Relaxed surfaces of HfZr3C4 (Pm-3m)

Miller indices refer to the conventional cell with roughly a = 4.7 Å. A slab's termination, or an adsorbate's site, needn't be the most stable one. Unless it was free, the lattice is the bulk crystal's, which may come from another functional.

A (100) slab (8 C, 2 Hf and 6 Zr atoms), relaxed in r2SCAN with the first 8 atoms held:
16
Lattice="4.6939 0 0 0 4.6939 0 0 0 22.0408" pbc="T T F"
C 0 0 6.299
Zr 2.347 0 6.332
Zr 0 2.347 6.332
C 2.347 2.347 6.259
Hf 0 0 8.597
C 2.347 0 8.597
C 0 2.347 8.597
Zr 2.347 2.347 8.597
Zr 2.347 0 10.924
Zr 0 2.347 10.924
C 0 0 10.951
C 2.347 2.347 10.952
Hf 0 0 13.17
Zr 2.347 2.347 13.225
C 2.347 0 13.271
C 0 2.347 13.271

A (100) slab with H added as an adsorbate (16 C, 1 H, 4 Hf and 12 Zr atoms), relaxed in r2SCAN with the first 16 atoms held:
33
Lattice="4.6939 4.6939 0 -4.6939 4.6939 0 0 0 22.0408" pbc="T T F"
C 0 0 6.299
C -2.347 2.347 6.259
Zr 0 2.347 6.332
C 2.347 2.347 6.259
Zr -2.347 4.694 6.332
C 0 4.694 6.299
Zr 2.347 4.694 6.332
Zr 0 7.041 6.332
Hf 0 0 8.597
Zr -2.347 2.347 8.597
C 0 2.347 8.597
Zr 2.347 2.347 8.597
C -2.347 4.694 8.597
Hf 0 4.694 8.597
C 2.347 4.694 8.597
C 0 7.041 8.597
Zr 0 2.347 10.915
Zr -2.348 4.694 10.922
Zr 2.348 4.694 10.894
Zr 0 7.04 10.915
C -2.346 2.351 10.969
C -4.69 4.694 10.961
C -0.004 4.694 10.963
C -2.346 7.037 10.969
Zr 2.348 2.387 13.199
Hf 0.039 4.694 13.156
Hf 4.657 4.694 13.154
Zr 2.348 7 13.199
C 0.004 2.347 13.279
C -2.342 4.694 13.328
C 2.351 4.694 13.267
C 0.004 7.041 13.279
H -2.404 4.694 14.448

A (100) slab with H added as an adsorbate (16 C, 1 H, 4 Hf and 12 Zr atoms), relaxed in r2SCAN with the first 16 atoms held:
33
Lattice="4.6939 4.6939 0 -4.6939 4.6939 0 0 0 22.0408" pbc="T T F"
Zr -2.347 2.347 6.31
C 0 2.347 6.264
Zr 2.347 2.347 6.31
C -2.347 4.694 6.264
C 2.347 4.694 6.264
C 0 7.041 6.264
Hf 0 0 6.365
Hf 0 4.694 6.365
C 0 0 8.597
C -2.347 2.347 8.597
Zr 0 2.347 8.597
C 2.347 2.347 8.597
Zr -2.347 4.694 8.597
C 0 4.694 8.597
Zr 2.347 4.694 8.597
Zr 0 7.041 8.597
Hf 0 0 10.917
Zr -2.346 2.347 10.894
Zr 2.346 2.346 10.918
Hf 0.001 4.695 10.917
C 0.003 2.348 10.962
C -2.346 4.697 10.962
C 2.348 4.69 10.964
C -0.004 7.042 10.964
C 0.003 0.003 13.246
Zr -0.035 2.348 13.181
Zr -2.346 4.658 13.181
C 0.003 4.696 13.245
Zr 2.348 4.732 13.183
Zr 0.039 7.042 13.183
C -2.343 2.35 13.275
C 2.352 2.352 13.331
H 2.285 2.285 14.45

A (100) slab with OH added as an adsorbate (16 C, 1 H, 4 Hf, 1 O and 12 Zr atoms), relaxed in r2SCAN with the first 16 atoms held:
34
Lattice="4.6939 4.6939 0 -4.6939 4.6939 0 0 0 22.0408" pbc="T T F"
C 0 0 6.299
C -2.347 2.347 6.259
Zr 0 2.347 6.332
C 2.347 2.347 6.259
Zr -2.347 4.694 6.332
C 0 4.694 6.299
Zr 2.347 4.694 6.332
Zr 0 7.041 6.332
Hf 0 0 8.597
Zr -2.347 2.347 8.597
C 0 2.347 8.597
Zr 2.347 2.347 8.597
C -2.347 4.694 8.597
Hf 0 4.694 8.597
C 2.347 4.694 8.597
C 0 7.041 8.597
C 0 0.003 10.88
Zr 0 2.321 10.946
Zr -2.37 4.693 10.945
C 0 4.694 10.927
Zr 2.371 4.693 10.945
Zr 0 7.063 10.944
C -2.347 2.347 10.967
C 2.347 2.347 10.967
C -2.31 4.696 13.248
Hf 0 4.693 13.167
C 2.311 4.696 13.248
Zr -2.346 7.04 13.238
C 0 7.014 13.25
Zr 2.346 7.04 13.237
C 0 2.381 13.255
Hf -0.001 9.386 13.498
O 4.687 4.694 15.451
H 0.011 0.557 16.225

A (100) slab with OH added as an adsorbate (16 C, 1 H, 4 Hf, 1 O and 12 Zr atoms), relaxed in r2SCAN with the first 16 atoms held:
34
Lattice="4.6939 4.6939 0 -4.6939 4.6939 0 0 0 22.0408" pbc="T T F"
Zr -2.347 2.347 6.31
C 0 2.347 6.264
Zr 2.347 2.347 6.31
C -2.347 4.694 6.264
C 2.347 4.694 6.264
C 0 7.041 6.264
Hf 0 0 6.365
Hf 0 4.694 6.365
C 0 0 8.597
C -2.347 2.347 8.597
Zr 0 2.347 8.597
C 2.347 2.347 8.597
Zr -2.347 4.694 8.597
C 0 4.694 8.597
Zr 2.347 4.694 8.597
Zr 0 7.041 8.597
Hf 0 0.022 10.946
Zr -2.323 2.347 10.943
C 0 2.349 10.888
Zr 2.323 2.347 10.943
Hf 0 4.669 10.947
C 0 7.041 10.928
C -2.347 4.694 10.961
C 2.347 4.694 10.961
Zr -2.347 4.693 13.219
C 0 4.724 13.218
Zr 2.347 4.693 13.219
C -2.315 7.043 13.247
Zr 0 7.041 13.198
C 2.315 7.043 13.247
C 0 9.365 13.216
Zr 0 2.347 13.525
O 0 2.367 15.489
H 0 2.674 16.391

A (100) slab with OH added as an adsorbate (16 C, 1 H, 4 Hf, 1 O and 12 Zr atoms), relaxed in r2SCAN with the first 16 atoms held:
34
Lattice="4.6939 4.6939 0 -4.6939 4.6939 0 0 0 22.0408" pbc="T T F"
C 0 0 6.299
C -2.347 2.347 6.259
Zr 0 2.347 6.332
C 2.347 2.347 6.259
Zr -2.347 4.694 6.332
C 0 4.694 6.299
Zr 2.347 4.694 6.332
Zr 0 7.041 6.332
Hf 0 0 8.597
Zr -2.347 2.347 8.597
C 0 2.347 8.597
Zr 2.347 2.347 8.597
C -2.347 4.694 8.597
Hf 0 4.694 8.597
C 2.347 4.694 8.597
C 0 7.041 8.597
C -2.347 2.348 10.933
Zr 0.022 2.347 10.942
C 2.347 2.349 10.878
Zr -2.347 4.715 10.942
Zr 2.347 4.67 10.943
Zr -0.022 7.04 10.942
C 0 0 10.967
C 0 4.694 10.967
Hf 0 0 13.184
Zr -2.347 2.347 13.225
Hf 0 4.694 13.184
C -0.029 2.349 13.258
C -2.347 4.672 13.259
C 2.347 4.724 13.261
C 0.029 7.043 13.258
Zr 2.347 2.347 13.565
O 2.347 2.375 15.524
H 2.347 2.773 16.39
